Relaxed surfaces of ZnMgIrSnSbO8 (P2)

Miller indices refer to the conventional cell with roughly a = 9.6 Å, b = 6.1 Å, c = 5.4 Å, beta = 99.6°. A slab's termination, or an adsorbate's site, needn't be the most stable one. Unless it was free, the lattice is the bulk crystal's, which may come from another functional.

A (100) slab (4 Ir, 4 Mg, 32 O, 4 Sb, 4 Sn and 4 Zn atoms), relaxed in r2SCAN with the first 26 atoms held:
52
Lattice="5.3832 0 0 0 6.0925 0 0 0 32.3099" pbc="T T F"
Zn 2.66 3.039 11.898
O 3.732 1.366 12.649
O 3.677 4.689 12.633
O 0.93 0.011 12.814
O 0.865 2.96 12.785
Sb 0 1.514 13.812
Sn 0 4.508 13.812
Ir 2.692 6.079 13.812
O 4.453 0.011 14.81
O 4.518 2.96 14.838
O 1.651 1.366 14.975
O 1.706 4.689 14.99
Zn 2.723 3.039 15.726
Mg 1.923 0.008 16.584
O 2.928 1.699 17.348
O 2.992 4.487 17.366
O 0.187 3.125 17.527
O 0.136 6.073 17.504
Sn 4.642 1.532 18.524
Ir 1.95 3.102 18.524
Sb 4.642 4.628 18.524
O 3.714 3.125 19.521
O 3.765 6.073 19.543
O 0.973 1.699 19.699
O 0.908 4.487 19.682
Mg 1.978 0.008 20.463
Mg 3.405 0.048 7.776
O 4.352 1.674 8.04
O 4.406 4.518 8.007
O 1.487 6.088 8.009
O 1.621 3.131 8.115
Sn 0.678 1.553 9.131
Ir 3.387 3.113 9.115
Sb 0.674 4.627 9.103
O 5.15 3.145 10.134
O 2.35 4.556 10.228
O 5.214 6.074 10.16
O 2.416 1.666 10.269
Mg 3.433 0.008 11.083
Zn 1.191 3.039 21.284
O 2.284 1.401 22.089
O 2.225 4.652 22.063
O 4.876 0.011 22.206
O 4.776 2.953 22.167
Sb 3.956 1.496 23.229
Sn 3.946 4.516 23.213
Ir 1.251 6.075 23.224
O 3.02 0.004 24.222
O 0.242 1.391 24.326
O 3.132 2.956 24.321
O 0.287 4.646 24.306
Zn 1.216 3.022 24.433

A (100) slab (8 Ir, 8 Mg, 64 O, 8 Sb, 8 Sn and 8 Zn atoms), relaxed in r2SCAN:
104
Lattice="5.3832 0 0 0 12.185 0 0 0 33.1683" pbc="T T F"
O 4.579 9.641 6.061
Sb 0.912 5.399 6.994
Ir 3.452 9.932 7.255
O 5.375 6.781 7.844
O 2.624 11.354 7.837
O 0.011 3.901 8.098
O 2.557 5.417 8.057
O 5.306 0.64 8.203
O 2.75 2.213 8.423
O 2.815 8.596 8.37
Sn 0.842 2.201 8.687
Mg 3.696 6.852 8.675
Zn 3.51 3.935 8.831
Mg 3.59 0.489 8.98
Zn 2.65 8.98 10.312
O 0.652 2.607 10.712
O 3.694 4.465 10.696
O 3.687 7.252 10.685
O 0.899 5.855 10.821
O 0.774 8.825 10.815
O 3.627 10.54 10.823
O 3.678 1.05 10.88
O 0.894 11.924 10.967
Sn 5.359 4.249 11.819
Ir 2.675 5.824 11.794
Sb 5.36 7.332 11.854
Sb 5.303 1.221 11.978
Sn 5.335 10.336 11.961
Ir 2.648 11.895 11.97
O 4.419 5.845 12.83
O 1.705 4.41 12.95
O 4.487 8.744 12.923
O 4.556 2.741 12.96
O 1.634 7.194 12.989
O 4.4 11.904 12.999
O 1.607 1.134 13.078
O 1.652 10.473 13.125
Zn 2.717 2.779 13.75
Zn 2.698 8.854 13.827
Mg 1.922 5.823 14.585
Mg 1.934 11.919 14.694
O 2.941 1.411 15.42
O 2.978 4.197 15.379
O 2.91 7.518 15.399
O 0.13 5.797 15.514
O 3 10.312 15.469
O 0.188 2.826 15.579
O 0.187 8.958 15.604
O 0.152 11.882 15.621
Sb 4.639 4.349 16.537
Sn 4.642 1.252 16.609
Ir 1.952 2.822 16.566
Sn 4.642 7.345 16.559
Ir 1.949 8.915 16.602
Sb 4.645 10.441 16.631
O 3.749 5.79 17.547
O 3.714 2.865 17.564
O 3.713 8.919 17.589
O 0.901 4.22 17.699
O 0.96 7.504 17.748
O 3.771 11.89 17.654
O 0.991 1.425 17.769
O 0.923 10.29 17.789
Mg 1.967 5.826 18.474
Mg 1.979 11.915 18.583
Zn 1.203 2.761 19.342
Zn 1.184 8.871 19.418
O 2.249 4.38 20.044
O 2.294 7.227 20.091
O 2.267 1.101 20.179
O 4.797 2.652 20.245
O 4.884 5.812 20.17
O 4.728 8.834 20.208
O 2.196 10.502 20.218
O 4.865 11.938 20.339
Sn 3.949 4.244 21.208
Ir 1.253 5.802 21.198
Sb 3.981 7.313 21.191
Sb 3.924 1.24 21.314
Sn 3.925 10.341 21.349
Ir 1.226 11.916 21.374
O 3.006 5.832 22.201
O 0.274 4.447 22.345
O 0.223 7.142 22.288
O 3.002 11.948 22.347
O 3.126 2.732 22.353
O 0.214 1.16 22.483
O 3.249 8.7 22.457
O 0.207 10.557 22.473
Zn 1.251 2.888 22.856
Mg 0.311 6.581 24.188
Zn 0.391 10.028 24.337
Mg 0.204 0.759 24.494
Sn 3.059 8.293 24.482
O 1.151 8.306 24.745
O 1.086 2.503 24.798
O 3.978 6.732 24.965
O 3.89 9.993 25.07
O 1.344 11.509 25.111
O 3.909 0.689 25.325
O 1.277 5.261 25.331
Ir 0.449 3.84 25.913
Sb 2.989 11.492 26.174
O 4.705 3.549 27.107

A (111) slab (6 Ir, 6 Mg, 48 O, 6 Sb, 6 Sn and 6 Zn atoms), relaxed in r2SCAN with the first 30 atoms held:
78
Lattice="8.13 0 0 -3.5841 10.737 0 0 0 24.7156" pbc="T T F"
O 4.188 3.14 10.433
O 2.446 8.485 10.474
O 2.956 0.72 10.701
O 1.217 6.068 10.74
Sb 4.699 1.453 11.441
O 1.383 2.8 11.432
Zn -0.527 3.604 11.495
Sb 2.958 6.8 11.48
O -0.373 8.145 11.469
Mg -2.305 8.992 11.513
O 0.078 0.024 11.599
O -1.667 5.38 11.628
O 6.356 2.206 12.204
O 4.622 7.551 12.232
Ir 1.772 0.971 12.323
O 3.46 5.131 12.409
Ir 0.032 6.317 12.364
O 1.625 10.519 12.359
O 3.495 1.928 12.998
O 1.76 7.269 13.038
Sn 6.943 0.503 13.181
Mg 2.297 3.673 13.159
Sn 5.203 5.849 13.222
Zn 0.497 9.071 13.159
O 0.38 4.487 13.299
O -1.468 9.876 13.253
O 0.624 1.207 13.974
O -1.118 6.552 14.015
O 3.938 9.524 14.242
O 5.783 4.135 14.28
O 6.308 2.094 7.451
O 4.667 7.545 7.492
Sb -0.01 3.268 7.703
Sb -1.685 8.701 7.77
O 3.667 1.826 8.144
Mg 4.853 0.169 8.205
O 4.74 4.61 8.165
O 1.988 7.191 8.173
O 3.062 9.951 8.24
Zn 2.934 5.461 8.297
O 1.703 4.036 8.616
O 0.069 9.429 8.631
O 0.643 1.644 8.701
Ir 5.26 2.916 8.739
O -1.067 7.038 8.735
Ir 3.588 8.258 8.799
O -1.093 3.883 9.31
O -2.78 9.224 9.406
Zn 7.685 0.302 9.638
Sn 2.328 2.389 9.584
Mg 5.916 5.637 9.587
Sn 0.616 7.768 9.627
O 5.708 1.116 9.783
O 3.989 6.455 9.825
O 5.903 0.799 14.873
O 4.098 6.163 14.885
Zn 3.989 1.603 15.071
Sb -0.608 4.89 15.095
Mg 2.179 6.997 15.097
Sb -2.402 10.298 15.052
O 2.873 3.41 15.202
O 1.087 8.779 15.229
O 2.787 0.296 15.878
Ir 4.546 4.382 15.885
O 1.005 5.608 15.908
O -1.867 8.65 15.913
Ir 2.797 9.737 15.873
O -0.162 3.233 16.011
Zn 5.099 7.205 16.306
Mg 6.774 1.737 16.436
O 8.014 0.09 16.47
O 5.024 2.683 16.497
O 6.176 5.478 16.491
O 3.29 8.045 16.494
Sn 1.712 3.844 16.94
Sn -0.055 9.316 16.981
O 3.474 5.051 17.205
O 1.77 10.542 17.164

A (110) slab (6 Ir, 6 Mg, 48 O, 6 Sb, 6 Sn and 6 Zn atoms), relaxed in r2SCAN with the first 26 atoms held:
78
Lattice="5.3832 0 0 1.4823 11.222 0 0 0 28.6148" pbc="T T F"
O 5.247 3.091 12.329
O 6 8.659 12.276
O 3.677 0.227 12.531
O 4.41 5.867 12.58
Zn 4.206 7.957 12.825
Mg 3.46 2.333 12.851
Sn 1.482 10.362 13.019
Sn 0.741 4.789 13.078
O 0.93 0.844 13.817
O 3.189 9.47 13.811
O 2.456 3.892 13.857
O 1.669 6.491 13.875
Ir 4.174 11.215 14.338
Ir 3.433 5.641 14.397
O 3.732 1.718 14.866
O 4.475 7.366 14.931
O 5.935 10.39 14.901
O 5.196 4.817 14.957
Sb 5.383 0.822 15.621
Sb 6.124 6.47 15.678
Zn 2.66 3.257 15.863
Mg 3.405 8.898 15.862
O 3.133 10.987 16.128
O 2.391 5.42 16.188
O 0.865 2.469 16.278
O 1.618 8.111 16.338
O 6.023 5.493 6.982
O 6.741 11.151 7.067
O 5.184 8.357 7.525
O 4.407 2.787 7.574
Zn 4.542 4.746 7.847
Mg 5.196 10.358 7.846
Sn 0.617 1.454 7.914
Sn 1.366 7.025 7.859
O 2.481 0.692 8.592
O 3.229 6.27 8.582
O 1.643 3.179 8.734
O 2.395 8.762 8.675
Ir 4.159 7.972 9.213
Ir 3.408 2.383 9.265
O 5.161 1.53 9.849
O 5.908 7.112 9.8
O 5.193 9.695 9.821
O 4.445 4.088 9.89
Sb 1.476 8.741 10.494
Sb 0.73 3.151 10.555
Mg 3.387 5.629 10.736
Zn 4.125 11.205 10.746
O 3.102 7.671 11.011
O 2.355 2.069 11.064
O 1.624 4.787 11.219
O 2.35 10.388 11.16
O 4.533 0.723 17.396
O 5.256 6.407 17.456
O 3.685 3.531 17.655
Zn 2.724 0.039 17.839
O 4.448 9.235 17.753
Mg 3.5 5.578 17.965
Sn 5.379 2.441 18.158
Sn 6.138 8.109 18.192
O 1.722 1.436 18.874
O 2.499 7.169 18.86
O 0.904 4.073 19.058
O 1.711 9.748 19.071
Ir 2.696 3.19 19.481
Ir 3.482 8.853 19.58
O 4.372 2.314 19.987
O 3.609 4.871 20.09
O 5.205 8.021 20.091
O 4.441 10.454 20.388
Mg 1.702 0.797 20.839
Zn 2.336 6.414 20.755
Sb 6.266 9.681 20.904
Sb 5.481 4.03 20.957
O 1.72 2.775 21.206
O 2.441 8.389 21.262
O 0.873 5.625 21.604
O 1.639 11.202 21.67

A (210) slab (6 Ir, 6 Mg, 48 O, 6 Sb, 6 Sn and 6 Zn atoms), relaxed in r2SCAN with the first 32 atoms held:
78
Lattice="5.3832 0 0 1.4823 15.4041 0 0 0 25.4286" pbc="T T F"
O 6 12.298 10.679
O 5.196 4.745 10.756
Sn 1.482 14.151 10.814
Sb 0.741 6.544 10.887
O 0.93 0.619 11
O 1.618 8.311 10.965
Zn 4.206 11.818 11.429
O 3.732 1.792 11.699
O 2.391 5.723 11.717
Ir 4.174 15.393 11.775
O 4.41 9.765 11.893
O 3.189 13.573 11.857
Zn 2.66 3.575 12.128
O 5.247 7.063 12.578
O 5.935 14.802 12.579
Sb 5.383 1.198 12.709
Sn 6.124 8.914 12.721
O 0.865 2.969 12.782
O 1.669 10.784 12.907
Mg 3.46 6.522 13.322
O 1.651 0.369 13.539
O 4.475 11.96 13.612
O 3.677 4.43 13.72
Ir 3.433 10.156 13.681
O 2.456 8.327 13.752
Mg 3.405 13.714 13.981
O 4.518 1.713 14.406
Sn 5.383 3.566 14.541
O 5.196 9.564 14.484
Sb 6.124 11.363 14.615
O 0.93 5.438 14.728
O 1.618 13.13 14.692
Sb 0.779 1.561 7.192
O 1.487 3.373 7.161
O 2.548 11.479 7.28
Zn 4.24 7.131 8.017
O 2.305 0.761 8.119
Ir 4.087 10.668 8.078
O 5.007 12.548 8.059
O 4.456 5.247 8.2
O 3.498 8.832 8.221
O 5.864 10.132 8.49
Zn 4.096 14.258 8.56
O 5.147 2.272 8.784
Sb 1.36 11.879 8.817
Sn 0.721 4.111 8.866
O 2.22 13.684 8.981
O 1.668 6.017 9.163
Mg 3.4 1.749 9.544
O 3.025 10.985 9.722
O 2.449 3.571 9.983
Ir 3.433 5.379 9.967
O 5.182 15.051 10.047
O 4.421 7.183 10.054
Mg 3.36 8.947 10.299
Zn 2.751 1.197 15.081
O 1.756 2.98 15.434
O 2.403 10.548 15.371
Ir 2.689 4.809 15.459
O 3.752 6.546 15.464
O 4.557 14.521 15.681
Zn 2.709 8.276 16.046
O 4.401 4.121 16.34
O 5.344 11.733 16.367
Sb 5.43 6.017 16.584
O 0.917 7.763 16.597
Sn 6.22 13.578 16.636
Mg 3.493 11.194 16.929
O 2.687 1.244 17.173
O 1.673 4.982 17.205
O 1.74 15.35 17.232
Mg 2.401 3.134 17.339
O 2.628 12.972 17.344
Ir 3.5 14.89 17.333
O 3.689 9.291 17.367
O 4.639 6.51 18.239
O 4.903 14.007 18.154
Sn 5.255 8.514 18.409

A (100) slab (2 Ir, 2 Mg, 16 O, 2 Sb, 2 Sn and 2 Zn atoms), relaxed in r2SCAN with the first 14 atoms held:
26
Lattice="5.3832 0 0 0 6.0925 0 0 0 22.8858" pbc="T T F"
Mg 3.486 0.036 6.476
O 4.416 1.671 6.744
O 4.475 4.505 6.723
O 1.674 3.126 6.837
O 1.576 6.073 6.772
Ir 3.44 3.101 7.835
Sb 0.73 4.611 7.844
Sn 0.735 1.546 7.853
O 5.196 3.125 8.847
O 5.247 6.073 8.869
O 2.456 1.699 9.025
O 2.391 4.487 9.008
Mg 3.46 0.008 9.789
Zn 2.66 3.039 10.648
O 3.749 1.401 11.427
O 3.69 4.657 11.402
O 0.957 0.014 11.547
O 0.858 2.955 11.507
Sb 0.037 1.498 12.569
Sn 0.028 4.519 12.552
Ir 2.715 6.078 12.564
O 4.484 0.007 13.562
O 1.751 4.649 13.646
O 1.706 1.395 13.667
O 4.595 2.959 13.659
Zn 2.68 3.025 13.78

A (100) slab with OH added as an adsorbate (1 H, 2 Ir, 2 Mg, 17 O, 2 Sb, 2 Sn and 2 Zn atoms, net moment 1 μB), relaxed in r2SCAN with the first 14 atoms held:
28
Lattice="5.3832 0 0 0 6.0925 0 0 0 22.8858" pbc="T T F"
Zn 2.631 3.024 6.595
O 1.672 1.387 6.704
O 4.548 2.958 6.746
O 1.72 4.657 6.72
O 4.456 0.01 6.817
Sb 0.01 1.496 7.817
Sn 0.001 4.522 7.827
Ir 2.69 6.078 7.815
O 0.93 0.011 8.822
O 0.865 2.96 8.85
O 3.732 1.366 8.987
O 3.677 4.689 9.002
Zn 2.66 3.039 9.738
Mg 3.46 0.008 10.597
O 2.435 1.715 11.368
O 2.382 4.494 11.419
O 5.292 6.064 11.426
O 5.146 3.13 11.526
Sn 0.693 1.525 12.525
Ir 3.397 3.099 12.545
Sb 0.683 4.634 12.548
O 4.262 1.628 13.495
O 1.614 3.12 13.526
O 4.331 4.538 13.551
O 1.515 6.077 13.596
Mg 3.384 0.048 14.452
O 3.361 0.255 16.267
H 3.87 6.075 17.027

A (100) slab with OH added as an adsorbate (1 H, 2 Ir, 2 Mg, 17 O, 2 Sb, 2 Sn and 2 Zn atoms, net moment 1 μB), relaxed in r2SCAN with the first 14 atoms held:
28
Lattice="5.3832 0 0 0 6.0925 0 0 0 22.8858" pbc="T T F"
Mg 3.486 0.036 6.476
O 4.416 1.671 6.744
O 4.475 4.505 6.723
O 1.674 3.126 6.837
O 1.576 6.073 6.772
Ir 3.44 3.101 7.835
Sb 0.73 4.611 7.844
Sn 0.735 1.546 7.853
O 5.196 3.125 8.847
O 5.247 6.073 8.869
O 2.456 1.699 9.025
O 2.391 4.487 9.008
Mg 3.46 0.008 9.789
Zn 2.66 3.039 10.648
O 3.745 1.345 11.435
O 0.835 2.939 11.441
O 3.695 4.696 11.395
O 0.996 6.087 11.554
Sn 0.051 4.486 12.549
Sb 0.064 1.505 12.573
Ir 2.734 6.062 12.586
O 1.867 4.596 13.533
O 1.809 1.403 13.571
O 4.626 2.949 13.611
O 4.525 6.083 13.554
Zn 2.733 3.038 14.499
O 3.043 2.938 16.274
H 2.252 2.948 16.821

A (100) slab (2 Ir, 2 Mg, 16 O, 2 Sb, 2 Sn and 2 Zn atoms), relaxed in r2SCAN with the first 14 atoms held:
26
Lattice="5.3832 0 0 0 6.0925 0 0 0 22.8858" pbc="T T F"
Zn 2.631 3.024 6.595
O 1.672 1.387 6.704
O 4.548 2.958 6.746
O 1.72 4.657 6.72
O 4.456 0.01 6.817
Sb 0.01 1.496 7.817
Sn 0.001 4.522 7.827
Ir 2.69 6.078 7.815
O 0.93 0.011 8.822
O 0.865 2.96 8.85
O 3.732 1.366 8.987
O 3.677 4.689 9.002
Zn 2.66 3.039 9.738
Mg 3.46 0.008 10.597
O 2.447 1.676 11.387
O 2.381 4.549 11.431
O 5.181 3.146 11.529
O 5.247 6.074 11.502
Sn 0.71 1.555 12.53
Ir 3.419 3.114 12.549
Sb 0.707 4.627 12.559
O 1.652 3.131 13.549
O 4.386 1.674 13.624
O 1.524 6.09 13.648
O 4.441 4.52 13.66
Mg 3.441 0.048 13.896

A (100) slab with OH added as an adsorbate (1 H, 2 Ir, 2 Mg, 17 O, 2 Sb, 2 Sn and 2 Zn atoms, net moment 1 μB), relaxed in HSE06+D4 with the first 14 atoms held:
28
Lattice="5.3832 0 0 0 6.0925 0 0 0 22.8858" pbc="T T F"
Zn 2.631 3.024 6.595
O 1.672 1.387 6.704
O 4.548 2.958 6.746
O 1.72 4.657 6.72
O 4.456 0.01 6.817
Sb 0.01 1.496 7.817
Sn 0.001 4.522 7.827
Ir 2.69 6.078 7.815
O 0.93 0.011 8.822
O 0.865 2.96 8.85
O 3.732 1.366 8.987
O 3.677 4.689 9.002
Zn 2.66 3.039 9.738
Mg 3.46 0.008 10.597
O 2.435 1.722 11.355
O 2.379 4.483 11.399
O 5.295 6.06 11.399
O 5.142 3.128 11.507
Sn 0.688 1.521 12.492
Ir 3.398 3.098 12.513
Sb 0.678 4.63 12.511
O 4.249 1.639 13.432
O 1.61 3.119 13.467
O 4.319 4.536 13.484
O 1.511 6.072 13.53
Mg 3.374 0.047 14.45
O 3.318 0.22 16.221
H 3.783 0.059 17.034

A (100) slab (2 Ir, 2 Mg, 16 O, 2 Sb, 2 Sn and 2 Zn atoms), relaxed in HSE06+D4 with the first 14 atoms held:
26
Lattice="5.3832 0 0 0 6.0925 0 0 0 22.8858" pbc="T T F"
Zn 2.631 3.024 6.595
O 1.672 1.387 6.704
O 4.548 2.958 6.746
O 1.72 4.657 6.72
O 4.456 0.01 6.817
Sb 0.01 1.496 7.817
Sn 0.001 4.522 7.827
Ir 2.69 6.078 7.815
O 0.93 0.011 8.822
O 0.865 2.96 8.85
O 3.732 1.366 8.987
O 3.677 4.689 9.002
Zn 2.66 3.039 9.738
Mg 3.46 0.008 10.597
O 2.44 1.662 11.371
O 2.374 4.547 11.407
O 5.177 3.139 11.497
O 5.254 6.063 11.461
Sn 0.701 1.546 12.482
Ir 3.412 3.106 12.501
Sb 0.7 4.616 12.508
O 1.64 3.126 13.483
O 4.371 1.658 13.551
O 4.43 4.52 13.586
O 1.512 6.077 13.588
Mg 3.427 0.039 13.831
